Relaxed structures from a DFT study of Sb on Ge's site next to a vacancy of Ge in Ge (Fd-3m)

They can include metastable forms and reference structures, such as a clean host or a free molecule. Learned potentials proposed many of the starting structures, and made any amorphous part.

A periodic cell (Ge214Sb, charge -2, net moment 1 μB), relaxed in HSE06:
215
Lattice="-16.9712 0.0001 0 -0.0001 16.9732 0 0 0 -16.9735" pbc="T T T"
Ge -2.056 9.296 -16.357
Ge -4.85 12.089 -16.356
Ge -16.27 0.702 -16.271
Ge -10.605 0.706 -16.268
Ge -4.946 0.694 -16.27
Ge -13.438 3.539 -16.269
Ge -7.773 3.537 -16.27
Ge -2.121 3.535 -16.271
Ge -16.267 6.38 -16.27
Ge -10.606 6.37 -16.27
Ge -4.938 6.374 -16.27
Ge -13.45 9.198 -16.27
Ge -7.77 9.206 -16.27
Ge -16.326 11.976 -16.33
Ge -10.608 12.024 -16.271
Ge -13.441 14.846 -16.271
Ge -7.764 14.849 -16.27
Ge -2.17 14.79 -16.331
Ge -12.023 2.121 -14.854
Ge -6.358 2.117 -14.858
Ge -0.707 2.12 -14.853
Ge -14.856 4.956 -14.857
Ge -9.191 4.953 -14.856
Ge -3.532 4.953 -14.853
Ge -12.026 7.786 -14.858
Ge -6.357 7.787 -14.856
Ge -0.724 7.819 -14.893
Ge -14.875 10.626 -14.878
Ge -9.191 10.612 -14.853
Ge -3.529 10.616 -14.9
Ge -12.024 13.438 -14.853
Ge -6.326 13.421 -14.892
Ge -0.702 13.444 -14.891
Ge -3.518 16.241 -14.878
Ge -14.852 16.264 -14.853
Ge -9.188 16.26 -14.857
Ge -2.115 6.384 -13.457
Ge -16.269 9.2 -13.454
Ge -4.934 9.21 -13.458
Ge -7.76 12.03 -13.457
Ge -2.118 12.027 -13.469
Ge -4.945 14.848 -13.454
Ge -13.439 0.705 -13.439
Ge -7.775 0.704 -13.441
Ge -2.125 0.695 -13.45
Ge -16.267 3.538 -13.438
Ge -10.607 3.537 -13.44
Ge -4.947 3.534 -13.441
Ge -13.439 6.369 -13.441
Ge -7.775 6.369 -13.443
Ge -10.61 9.198 -13.441
Ge -13.448 12.02 -13.45
Ge -16.274 14.843 -13.449
Ge -10.605 14.849 -13.438
Ge -14.854 2.12 -12.022
Ge -9.192 2.119 -12.026
Ge -3.531 2.116 -12.03
Ge -12.024 4.952 -12.026
Ge -6.362 4.951 -12.027
Ge -0.71 4.959 -12.029
Ge -14.857 7.786 -12.03
Ge -9.193 7.782 -12.028
Ge -3.534 7.787 -12.034
Ge -12.028 10.613 -12.03
Ge -6.357 10.611 -12.034
Ge -0.712 10.616 -12.037
Ge -14.855 13.438 -12.028
Ge -9.185 13.435 -12.029
Ge -3.528 13.433 -12.037
Ge -12.024 16.263 -12.022
Ge -6.358 16.259 -12.03
Ge -0.707 16.262 -12.028
Ge -16.269 0.702 -10.606
Ge -10.608 0.704 -10.608
Ge -4.947 0.704 -10.613
Ge -13.439 3.536 -10.608
Ge -7.777 3.535 -10.611
Ge -2.121 3.532 -10.612
Ge -16.267 6.369 -10.609
Ge -10.608 6.367 -10.611
Ge -4.946 6.368 -10.616
Ge -13.439 9.197 -10.613
Ge -7.776 9.198 -10.616
Ge -2.12 9.2 -10.613
Ge -16.27 12.023 -10.611
Ge -10.612 12.024 -10.612
Ge -4.944 12.025 -10.613
Ge -13.442 14.847 -10.606
Ge -7.775 14.849 -10.609
Ge -2.121 14.846 -10.611
Ge -12.025 2.118 -9.192
Ge -6.363 2.118 -9.196
Ge -0.711 2.113 -9.186
Ge -9.194 4.95 -9.195
Ge -3.534 4.948 -9.2
Ge -14.854 4.951 -9.193
Ge -12.026 7.781 -9.196
Ge -6.364 7.78 -9.2
Ge -0.708 7.786 -9.191
Ge -14.852 10.611 -9.194
Ge -9.196 10.61 -9.2
Ge -3.53 10.614 -9.191
Ge -12.031 13.434 -9.186
Ge -6.357 13.437 -9.191
Ge -0.713 13.432 -9.185
Ge -14.859 16.257 -9.186
Ge -9.193 16.262 -9.193
Ge -3.533 16.264 -9.194
Ge -13.442 0.702 -7.776
Ge -7.777 0.703 -7.778
Ge -2.119 0.688 -7.76
Ge -16.268 3.533 -7.775
Ge -10.609 3.534 -7.778
Ge -4.947 3.532 -7.781
Ge -13.44 6.366 -7.778
Ge -7.779 6.365 -7.781
Ge -2.122 6.363 -7.782
Ge -16.266 9.203 -7.774
Ge -10.611 9.197 -7.782
Ge -4.95 9.194 -7.784
Ge -13.455 12.026 -7.761
Ge -7.781 12.022 -7.782
Ge -2.124 12.021 -7.758
Ge -16.273 14.843 -7.76
Ge -10.61 14.848 -7.775
Ge -4.941 14.85 -7.773
Ge -14.859 2.113 -6.358
Ge -9.196 2.117 -6.363
Ge -3.536 2.116 -6.361
Ge -12.026 4.948 -6.363
Ge -6.366 4.946 -6.367
Ge -0.708 4.953 -6.359
Ge -14.852 7.783 -6.36
Ge -9.198 7.778 -6.367
Ge -3.541 7.774 -6.369
Ge -12.027 10.609 -6.362
Ge -6.369 10.603 -6.369
Ge -9.191 13.437 -6.359
Ge -12.03 16.258 -6.358
Ge -6.361 16.264 -6.36
Ge -0.691 10.619 -6.339
Ge -14.89 13.418 -6.324
Ge -3.525 13.454 -6.339
Ge -0.727 16.226 -6.323
Ge -4.951 6.358 -4.952
Ge -7.786 9.194 -4.952
Ge -2.117 9.176 -4.963
Ge -4.968 12.028 -4.962
Ge -16.272 0.69 -4.942
Ge -10.613 0.703 -4.947
Ge -4.941 0.697 -4.941
Ge -13.441 3.53 -4.947
Ge -7.779 3.531 -4.948
Ge -2.12 3.532 -4.946
Ge -16.266 6.369 -4.941
Ge -10.612 6.364 -4.949
Ge -13.445 9.203 -4.941
Ge -10.611 12.024 -4.946
Ge -16.344 12.067 -4.851
Ge -13.453 14.844 -4.943
Ge -2.077 14.771 -4.85
Ge -7.775 14.85 -4.941
Ge -12.03 2.113 -3.531
Ge -6.361 2.116 -3.535
Ge -0.713 2.11 -3.528
Ge -9.197 4.947 -3.535
Ge -14.85 4.95 -3.534
Ge -3.53 4.953 -3.531
Ge -12.027 7.783 -3.535
Ge -6.367 7.777 -3.544
Ge -0.683 7.804 -3.521
Ge -14.883 10.601 -3.531
Ge -9.19 10.614 -3.531
Ge -12.033 13.431 -3.528
Ge -6.34 13.462 -3.52
Ge -14.878 16.238 -3.517
Ge -3.543 16.233 -3.53
Ge -9.194 16.266 -3.533
Sb -3.277 10.867 -3.282
Ge -0.929 13.213 -3.245
Ge -13.45 0.693 -2.122
Ge -7.768 0.696 -2.117
Ge -2.12 0.679 -2.118
Ge -16.269 3.535 -2.121
Ge -10.612 3.532 -2.12
Ge -4.945 3.532 -2.12
Ge -13.447 6.376 -2.117
Ge -7.779 6.365 -2.123
Ge -2.121 6.385 -2.125
Ge -10.611 9.199 -2.12
Ge -4.964 9.181 -2.116
Ge -16.331 9.274 -2.058
Ge -13.464 12.025 -2.118
Ge -7.759 12.023 -2.125
Ge -16.323 14.793 -2.146
Ge -10.609 14.847 -2.121
Ge -4.871 14.785 -2.056
Ge -0.923 10.898 -0.966
Ge -3.247 13.22 -0.966
Ge -14.853 2.119 -0.705
Ge -9.187 2.119 -0.71
Ge -3.529 2.11 -0.711
Ge -12.025 4.956 -0.71
Ge -6.356 4.956 -0.708
Ge -0.711 4.96 -0.711
Ge -14.876 7.806 -0.724
Ge -9.188 7.788 -0.708
Ge -3.517 7.808 -0.69
Ge -12.033 10.615 -0.711
Ge -6.336 10.628 -0.689
Ge -14.877 13.441 -0.693
Ge -9.184 13.434 -0.711
Ge -6.339 16.241 -0.723
Ge -0.704 16.238 -0.693
Ge -12.024 16.264 -0.705
